Relaxed point defects in Ga2SiS (I-42d)

Each is one defect in a periodic cell, named by the atoms that it adds and removes. Nearby atoms may have rearranged, and its site needn't be the most stable one. Unless it was free, the lattice is the bulk crystal's, which may come from another functional.

Si in place of one S atom (Ga24S11Si13), relaxed in r2SCAN:
48
Lattice="2.7675 -8.3025 -5.6187 2.7675 8.3025 -5.6187 8.3025 -2.7675 5.6187" pbc="T T T"
Si 5.532 0.008 -11.215
Si 5.507 -2.803 -8.459
Ga 6.821 -1.371 -7.119
Ga 4.292 1.322 -7.108
Ga 4.135 -4.103 -7.016
S 5.55 -5.535 -5.635
Si 2.764 -2.77 -5.601
Si 8.231 -2.697 -5.62
Si 2.872 2.706 -5.614
Si 8.336 2.777 -5.554
S 5.563 5.534 -5.585
Si 5.536 -0.01 -5.464
Ga 4.096 -6.886 -4.23
Ga 12.489 -4.151 -4.228
Ga 6.976 -4.142 -4.208
Ga 4.15 -1.447 -4.21
Ga 9.602 -1.339 -4.222
Ga 6.938 1.425 -4.207
Ga 4.153 4.127 -4.219
S 11.042 -2.755 -2.854
S 5.537 -8.284 -2.837
Si 2.779 -5.499 -2.819
Si 8.323 -5.538 -2.813
S 5.539 -2.81 -2.769
Si 2.782 -0.076 -2.796
Si 8.315 0.041 -2.798
S 5.549 2.816 -2.756
Ga 9.707 -9.739 -1.404
Ga 6.909 -6.842 -1.396
Ga 4.179 -4.243 -1.365
Ga 9.707 -4.207 -1.404
Ga 1.389 -1.322 -1.352
Ga 6.935 -1.327 -1.42
Ga 4.152 1.306 -1.422
Ga 9.732 1.313 -1.411
Ga 6.906 4.266 -1.409
S 8.302 -8.307 -0.005
S 8.342 -2.748 -0.003
Si 5.553 -0.001 -0.02
S 8.312 2.777 -0.016
Ga 9.728 -6.915 1.384
Ga 6.898 -4.121 1.403
Ga 4.232 -1.361 1.406
Ga 9.807 -1.421 1.414
Ga 6.871 1.38 1.389
S 8.324 -5.525 2.831
Si 5.555 -2.743 2.812
S 8.333 -0.014 2.778

Si in place of one S atom (Ga24S11Si13, charge +2), loosely relaxed in r2SCAN:
48
Lattice="2.7675 -8.3025 -5.6187 2.7675 8.3025 -5.6187 8.3025 -2.7675 5.6187" pbc="T T T"
Si 5.473 -2.704 -8.468
Si 5.548 2.702 -8.413
Ga 7.116 -1.59 -7.253
Ga 4.213 1.116 -7.229
Ga 4.182 -4.085 -7.038
S 5.558 -5.487 -5.633
Si 8.301 -2.74 -5.557
S 11.091 -0.081 -5.647
Si 8.278 2.64 -5.534
Si 2.968 2.667 -5.531
Si 4.657 0.608 -4.927
Ga 12.569 -4.127 -4.367
Ga 4.145 -6.914 -4.251
Ga 6.971 -4.152 -4.193
Ga 9.588 -1.302 -4.226
Ga 4.15 4.23 -4.154
Ga 3.928 -1.723 -4.081
Ga 6.785 1.447 -4.073
S 5.599 -8.296 -2.869
S 10.985 -2.812 -2.928
Si 2.904 0.182 -2.91
Si 8.287 -5.557 -2.805
Si 8.28 0.046 -2.8
S 5.52 -2.827 -2.731
S 5.583 2.998 -2.662
Ga 9.773 -9.715 -1.5
Ga 1.536 -1.393 -1.486
Ga 9.831 1.25 -1.456
Ga 6.934 -6.894 -1.368
Ga 9.648 -4.215 -1.417
Ga 6.955 -1.321 -1.381
Ga 4.262 1.46 -1.38
Ga 4.181 -4.327 -1.33
Ga 7.028 4.33 -1.32
Si 0.134 0.048 -0.132
Si 10.975 -5.643 -0.047
S 2.842 -2.777 -0.016
S 8.3 -2.792 0.012
Si 5.58 0.043 -0.02
S 8.403 2.755 -0.034
Ga 9.717 -7.051 1.381
Ga 6.846 -4.208 1.415
Ga 4.279 -1.36 1.374
Ga 9.684 -1.354 1.35
Ga 6.897 1.444 1.378
S 8.346 0.059 2.748
S 8.394 -5.558 2.786
Si 5.593 -2.74 2.789

Si in place of one S atom (Ga24S11Si13, charge +1, atomic moments summing to 0.5 μB), loosely relaxed in r2SCAN:
48
Lattice="2.7675 -8.3025 -5.6187 2.7675 8.3025 -5.6187 8.3025 -2.7675 5.6187" pbc="T T T"
Si 5.47 -2.736 -8.48
Si 5.506 2.686 -8.368
Ga 4.147 -4.116 -7.065
Ga 6.987 -1.543 -7.15
Ga 4.148 1.289 -6.99
Si 2.815 2.866 -5.651
S 5.549 -5.523 -5.645
S 11.077 -0.084 -5.627
Si 8.266 -2.692 -5.518
Si 8.277 2.647 -5.521
Si 4.936 0.243 -4.932
Ga 12.551 -4.094 -4.32
Ga 4.107 -6.913 -4.234
Ga 7.008 -4.212 -4.199
Ga 4.18 -1.872 -4.234
Ga 9.61 -1.308 -4.163
Ga 4.149 4.221 -4.212
Ga 6.831 1.409 -4.068
Si 3.009 0.125 -3.054
S 5.552 -8.301 -2.838
Si 8.322 -5.593 -2.785
S 11.04 -2.767 -2.847
Si 8.324 0.081 -2.752
S 5.571 -2.918 -2.691
S 5.577 2.977 -2.707
Ga 1.58 -1.298 -1.568
Ga 9.753 -9.734 -1.476
Ga 6.919 -6.897 -1.361
Ga 9.692 -4.215 -1.418
Ga 6.962 -1.321 -1.393
Ga 4.236 1.422 -1.444
Ga 9.721 1.45 -1.412
Ga 6.94 4.383 -1.352
Ga 4.154 -4.34 -1.314
Si 0.131 0.028 -0.127
Si 10.96 -5.693 -0.034
S 8.314 -2.791 -0.006
S 2.837 -2.743 -0.036
Si 5.564 0.044 -0.044
S 8.306 2.851 -0.015
Ga 9.76 -1.345 1.286
Ga 9.698 -7.047 1.42
Ga 6.845 -4.178 1.394
Ga 4.256 -1.339 1.37
Ga 6.894 1.4 1.381
S 8.354 -0.004 2.724
S 8.365 -5.498 2.764
Si 5.569 -2.725 2.777

Si in place of one S atom (Ga64S31Si33, charge -2), relaxed in r2SCAN:
128
Lattice="11.0701 11.0701 0 -11.0701 11.0701 0 0 11.0701 11.2375" pbc="T T T"
S -2.764 2.772 0
Si -5.535 5.545 0.001
Si 5.534 5.536 0
Si -5.545 11.073 0.007
Si 5.545 11.079 0.011
S -8.308 13.832 0.009
S 2.772 13.835 0.001
S -2.766 19.365 0.005
S 2.767 19.368 0.003
Si -0.001 22.146 0.032
Ga -1.298 4.167 1.403
Ga -4.209 6.929 1.405
Ga 1.329 6.92 1.404
Ga -6.87 9.709 1.416
Ga -1.316 9.694 1.383
Ga 4.211 9.683 1.398
Ga -4.216 12.459 1.402
Ga 1.315 12.453 1.388
Ga 6.868 12.45 1.415
Ga -6.862 15.224 1.403
Ga -1.331 15.223 1.397
Ga 4.209 15.225 1.403
Ga -4.212 17.984 1.407
Ga 1.298 17.986 1.407
Ga -1.309 20.746 1.449
Ga -9.767 12.468 1.461
S -2.773 5.541 2.807
S 2.76 5.527 2.81
Si -5.544 8.306 2.805
Si -0.005 8.309 2.803
Si 5.532 8.304 2.807
S -8.285 11.067 2.796
S -2.766 11.064 2.808
S 2.763 11.069 2.807
S 8.268 11.058 2.787
Si -5.542 13.838 2.809
Si 0 13.842 2.802
Si 5.537 13.847 2.807
Si 11.005 13.843 2.846
S -2.769 16.598 2.808
S 2.764 16.594 2.807
Si 0.054 19.379 2.844
Ga -1.383 6.979 4.215
Ga -4.161 9.626 4.215
Ga 1.384 9.624 4.209
Ga -6.939 12.528 4.216
Ga -1.387 12.523 4.21
Ga 4.156 12.52 4.216
Ga -9.69 15.12 4.232
Ga -4.156 15.162 4.207
Ga 1.379 15.166 4.215
Ga 6.908 15.175 4.229
Ga -6.922 18.048 4.205
Ga 4.153 18.048 4.224
Ga -1.389 18.093 4.225
Ga -4.141 20.684 4.214
Ga 1.35 20.775 4.284
Ga -1.367 23.509 4.274
Si -2.768 8.307 5.618
Si 2.77 8.307 5.619
S -5.531 11.067 5.616
S 0 11.066 5.618
S 5.529 11.064 5.611
Si -2.769 13.845 5.62
Si 2.769 13.845 5.619
Si 8.308 13.859 5.576
S -5.535 16.603 5.608
S 0.002 16.598 5.622
S 5.534 16.606 5.629
Si 2.761 19.367 5.58
Si -0.006 22.15 5.616
S 0 27.679 5.626
Si -2.783 19.381 5.659
Si 2.777 24.907 5.664
Ga -1.447 9.686 7.03
Ga -4.097 12.456 7.021
Ga 1.446 12.459 7.027
Ga -6.969 15.23 7.013
Ga -1.443 15.23 7.024
Ga 4.096 15.221 7.034
Ga -9.624 17.987 7.022
Ga -4.102 17.986 7.012
Ga 1.453 18.007 7.023
Ga 6.977 17.992 7.029
Ga -6.977 20.76 7.025
Ga -1.366 20.783 6.956
Ga 4.051 20.757 7.014
Ga -4.048 23.527 7.004
Ga 1.365 23.496 6.96
Ga -1.452 26.278 7.024
Si -2.769 11.078 8.432
Si 2.763 11.073 8.434
S -5.527 13.838 8.435
S -0.003 13.831 8.435
Si -8.301 16.604 8.429
Si -2.77 16.615 8.428
Si 2.764 16.608 8.426
Si 8.302 16.606 8.426
S 0.003 19.347 8.449
S -5.545 19.371 8.432
S 5.534 19.369 8.434
Si -2.763 22.087 8.388
Si 2.77 22.206 8.395
S -5.532 24.899 8.429
S -0.001 24.931 8.446
S -0.002 30.441 8.433
Ga -4.148 15.289 9.834
Ga 1.388 15.289 9.841
Ga -6.925 17.933 9.832
Ga -1.371 17.941 9.82
Ga 4.152 17.927 9.832
Ga 1.398 20.84 9.784
Ga 6.918 20.817 9.837
Ga -4.158 20.852 9.829
Ga -1.394 23.448 9.783
Ga 4.16 23.446 9.837
Ga -6.92 23.471 9.837
Ga 1.371 26.347 9.822
Ga -4.153 26.354 9.832
Ga -1.39 28.995 9.838
Ga -1.382 12.388 9.851
Ga -9.69 20.83 9.854
Si -0.002 16.622 11.23
S -2.769 19.374 11.233
S 2.77 19.371 11.23
Si 0.002 22.146 11.206
S -2.768 24.897 11.229
Si 0.004 27.671 11.23

Si in place of one S atom (Ga64S31Si33, charge -1, atomic moments summing to 0.6 μB), relaxed in r2SCAN:
128
Lattice="11.0701 11.0701 0 -11.0701 11.0701 0 0 11.0701 11.2375" pbc="T T T"
Si -0.001 5.539 0.004
S -2.773 8.289 0.013
Si -5.552 11.071 0.018
Si 5.526 11.062 0.002
S -8.303 13.832 0
S -2.776 13.825 0.002
S 2.775 13.83 0.009
S 8.304 13.826 0.01
Si -0.008 16.602 0.001
Si 5.53 16.604 0.011
S -2.772 19.366 0.003
S 2.767 19.364 0.009
Si -0.001 22.136 0.021
Ga -1.319 4.161 1.407
Ga -4.216 6.918 1.413
Ga 1.324 6.92 1.409
Ga -6.869 9.696 1.422
Ga -1.326 9.684 1.402
Ga 4.204 9.679 1.408
Ga 6.862 12.446 1.411
Ga -9.751 12.458 1.427
Ga -4.221 12.455 1.412
Ga 1.314 12.451 1.401
Ga -6.86 15.223 1.404
Ga -1.335 15.218 1.405
Ga 4.213 15.219 1.418
Ga -4.214 17.982 1.408
Ga 1.309 17.976 1.404
Ga -1.308 20.735 1.435
S 2.766 5.533 2.81
Si -0.006 8.303 2.812
Si 5.537 8.305 2.812
S -8.294 11.061 2.8
S -2.772 11.063 2.816
S 2.76 11.063 2.814
S 8.291 11.053 2.797
Si -5.546 13.838 2.816
Si -0.004 13.838 2.81
Si 5.535 13.826 2.816
Si 11.055 13.851 2.823
S -2.775 16.597 2.814
S 2.762 16.587 2.811
S 8.297 16.591 2.822
Si 0.039 19.354 2.834
Si 5.526 19.369 2.815
Ga -1.386 6.978 4.222
Ga -4.161 9.624 4.217
Ga 1.381 9.621 4.218
Ga -6.941 12.522 4.222
Ga -1.389 12.518 4.217
Ga 4.149 12.509 4.225
Ga -9.676 15.147 4.231
Ga 6.918 15.148 4.227
Ga -4.157 15.159 4.214
Ga 1.378 15.159 4.221
Ga 4.143 18.043 4.221
Ga -6.92 18.05 4.213
Ga -1.399 18.079 4.235
Ga -4.141 20.682 4.225
Ga 1.315 20.785 4.245
Ga -1.339 23.544 4.228
S -0.004 11.062 5.623
Si -2.773 13.839 5.624
Si 2.765 13.839 5.625
S -5.533 16.604 5.617
S -0.004 16.589 5.629
S 5.538 16.595 5.628
Si -8.303 19.373 5.623
Si 2.729 19.362 5.58
Si 8.298 19.376 5.622
S -5.54 22.128 5.62
S 5.531 22.133 5.619
Si -2.752 24.887 5.609
S -0.001 27.672 5.628
Si -2.784 19.376 5.669
Si 0.032 22.133 5.692
Si 2.785 24.924 5.662
Ga -1.449 9.684 7.031
Ga -4.101 12.451 7.023
Ga 1.442 12.452 7.029
Ga -6.964 15.245 7.025
Ga -1.448 15.22 7.03
Ga 4.096 15.215 7.031
Ga -9.625 17.986 7.028
Ga -4.103 17.981 7.028
Ga 1.438 17.991 7.028
Ga 6.969 17.992 7.026
Ga -6.98 20.754 7.029
Ga -1.376 20.757 6.998
Ga 4.041 20.759 6.998
Ga -4.064 23.498 7.031
Ga 1.367 23.581 7.004
Ga -1.454 26.282 7.027
S -0.007 13.824 8.438
Si -2.774 16.602 8.436
Si 2.766 16.602 8.428
Si 8.292 16.607 8.428
S -5.55 19.364 8.441
S 5.512 19.373 8.42
Si -8.307 22.138 8.433
Si -2.773 22.073 8.421
Si 8.296 22.143 8.431
Si 2.753 22.183 8.403
S -5.533 24.893 8.429
S 5.535 24.905 8.438
Si 2.765 27.676 8.44
S -0.004 30.435 8.433
S -0.006 19.33 8.461
S -0.016 24.941 8.472
Ga -1.384 12.38 9.846
Ga -4.151 15.284 9.845
Ga 1.382 15.282 9.838
Ga -6.923 17.93 9.841
Ga -1.385 17.924 9.84
Ga 4.147 17.928 9.831
Ga -9.688 20.819 9.846
Ga 1.381 20.824 9.808
Ga 6.913 20.812 9.831
Ga -1.405 23.439 9.81
Ga -6.92 23.463 9.835
Ga 4.15 23.47 9.834
Ga -4.156 26.348 9.835
Ga 1.374 26.356 9.842
Ga -1.393 28.995 9.835
Ga -4.17 20.831 9.855
Si 5.532 16.607 11.236
S 2.767 19.369 11.235
Si -0.005 22.138 11.229
